Ba2SnI6 (R-3m)

This crystal was built from Sr2GeI6 (R-3m; itself a constructed crystal) by replacing Ge by Sn, then replacing Sr by Ba.

VASP relaxed the cell in r2SCAN+rVV10, with PBE PAW potentials (Sn_d, I, Ba_sv_GW), a 520 eV cutoff, Gaussian smearing of 0.02 eV. That geometry also served for the hybrid HSE06 (VASP). A copy was also relaxed with rev-vdW-DF2 (VASP).

Computing times, on virtual CPUs of a shared Intel Xeon server
Method | k-points | One run
r2SCAN+rVV10 (VASP) | 7×7×1 | 4.5 min on 8 CPUs
rev-vdW-DF2 (VASP) | 7×7×1 | 3.3 min on 6 CPUs
r2SCAN (VASP) | 7×7×1 | 34 min on 1 CPU
HLE17 (VASP) | 7×7×1 | 15 min on 2 CPUs
PBE0 (VASP) | 4×4×1 | 3.2 min on 12 CPUs
HSE06 (VASP) | 4×4×1 | 3.2 min on 12 CPUs
One run is the wall time to compute the 9-atom cell from scratch, at fixed geometry with those k-points, plus any analysis of its bands, orbitals and charges, which differs between methods.

A machine-learned potential finds that this structure, once disturbed, distorts and gains at least 34 meV per atom. Spin-orbit coupling is left out of the properties listed below, though the crystal holds I. The formation energy's elemental references include the I2 molecule.

Property | r2SCAN+rVV10 | HSE06 | rev-vdW-DF2
Band gap (eV) | 1.77 | 2.22 | 1.57
Formation energy (eV/atom) | −1.738 | n/a | −1.637
Volume per atom (Å³) | 47.69 | n/a | 47.43
Harmonic-mean electron mass (m_e) | 0.475 | n/a | 0.458

In r2SCAN+rVV10 the gap is indirect; the valence edge is mainly I p and Sn s; the conduction edge is mainly Sn p. PBE0 typically makes a semiconductor's gap 0.5 eV too wide. The hybrid PBE0 in the program VASP disagrees on the band gap, giving 2.88 eV.

The crystal is trigonal (R-3m). Its primitive cell in POSCAR format:
Ba2SnI6
1.0
2.4462 4.2369 0.0001
4.8924 0 0.0001
-2.4458 -1.4121 -20.7046
Sn Ba I
1 2 6
Direct
0 0 0
0.5576 0.5576 0.6727
0.4424 0.4424 0.3273
0.9219 0.9219 0.7657
0.0781 0.0781 0.2343
0.8068 0.8068 0.4204
0.1932 0.1932 0.5796
0.6928 0.6928 0.0784
0.3072 0.3072 0.9216